Relaxed structures: Fm-3m Pt(111) on Fm-3m ZrN(100)

5 cells of Pt(111) on 3 of ZrN(100), with [1-21] along [001]; the film is strained by −1.2% and −5.0% in the plane and +4.2% along its normal. The learned potential PET-MAD placed the film on the substrate, for up to three pairs of terminations. DFT then relaxed up to 6 Å on each side of the interface, with the rest of the substrate held and the rest of the film rigid, and the same atoms of each slab alone.

The interface (N18Pt30Zr18), relaxed in r2SCAN+rVV10:
66
Lattice="3.2387 3.2387 0 -6.4773 3.2387 0 0 0 40.32" pbc="T T F"
N -6.473 3.24 7.073
N -3.234 3.24 7.073
N 0.004 3.24 7.073
Zr -1.618 1.62 7.277
Zr -4.856 4.858 7.277
Zr -1.618 4.858 7.277
N -1.617 1.619 9.428
N -4.856 4.857 9.428
N -1.617 4.857 9.428
Zr -3.239 3.237 9.461
Zr 0 3.237 9.461
Zr 3.238 3.238 9.461
N 0 0 11.738
Zr -1.619 1.619 11.738
Zr 1.619 1.619 11.738
N -3.239 3.239 11.738
N 0 3.239 11.738
Zr -1.619 4.858 11.738
Zr 0 0 14.028
N -1.619 1.619 14.028
N 1.619 1.619 14.028
Zr -3.239 3.239 14.028
Zr 0 3.239 14.028
N -1.619 4.858 14.028
Zr -1.624 1.615 16.383
Zr 1.613 1.615 16.383
N -3.241 3.236 16.387
N -0.004 3.236 16.386
N 3.235 3.236 16.384
Zr -1.619 4.86 16.385
N -1.626 1.613 18.488
N 1.611 1.613 18.488
N -1.622 4.858 18.488
Zr -0.017 3.219 18.979
Zr 3.205 3.215 18.982
Zr -3.211 3.268 18.973
Pt 0.5 1.097 21.372
Pt -3.997 2.366 21.374
Pt -1.43 3.039 21.368
Pt 1.197 3.635 21.368
Pt -3.349 4.951 21.363
Pt -0.984 1.508 23.796
Pt 1.611 2.152 23.803
Pt -5.518 2.801 23.787
Pt -2.93 3.446 23.797
Pt -0.333 4.092 23.793
Pt -2.445 1.895 26.143
Pt -4.393 3.84 26.149
Pt -1.802 4.487 26.133
Pt 0.146 2.547 26.153
Pt 2.737 3.193 26.151
Pt 0.61 1.014 28.478
Pt -3.924 2.31 28.478
Pt -1.333 2.957 28.478
Pt 1.258 3.605 28.478
Pt -3.277 4.901 28.478
Pt -0.91 1.437 30.829
Pt 1.681 2.084 30.829
Pt -5.444 2.732 30.829
Pt -2.853 3.38 30.829
Pt -0.262 4.027 30.829
Pt -2.431 1.862 33.229
Pt 0.16 2.51 33.229
Pt 2.751 3.158 33.229
Pt -4.374 3.805 33.229
Pt -1.783 4.453 33.229

The strained slab of Fm-3m Pt(111) alone (Pt30), relaxed in r2SCAN+rVV10:
30
Lattice="3.2387 3.2387 0 -6.4773 3.2387 0 0 0 25.6" pbc="T T F"
Pt -2.583 2.105 6.903
Pt 0.008 2.752 6.903
Pt 2.599 3.4 6.903
Pt -4.527 4.048 6.903
Pt -1.936 4.696 6.903
Pt 0.604 0.685 9.286
Pt -3.93 1.981 9.286
Pt -1.339 2.628 9.286
Pt 1.252 3.276 9.286
Pt -3.282 4.572 9.286
Pt -0.72 0.467 11.648
Pt -2.663 2.41 11.648
Pt -0.072 3.058 11.648
Pt -4.607 4.353 11.648
Pt -2.016 5.001 11.648
Pt 0.529 0.984 14.02
Pt -4.005 2.28 14.02
Pt -1.414 2.928 14.02
Pt 1.177 3.575 14.02
Pt -3.357 4.871 14.02
Pt -0.99 1.407 16.372
Pt 1.601 2.055 16.372
Pt -2.933 3.35 16.372
Pt -0.342 3.998 16.372
Pt -2.285 5.941 16.372
Pt -2.511 1.832 18.771
Pt 0.08 2.48 18.771
Pt 2.671 3.128 18.771
Pt -4.454 3.776 18.771
Pt -1.864 4.423 18.771
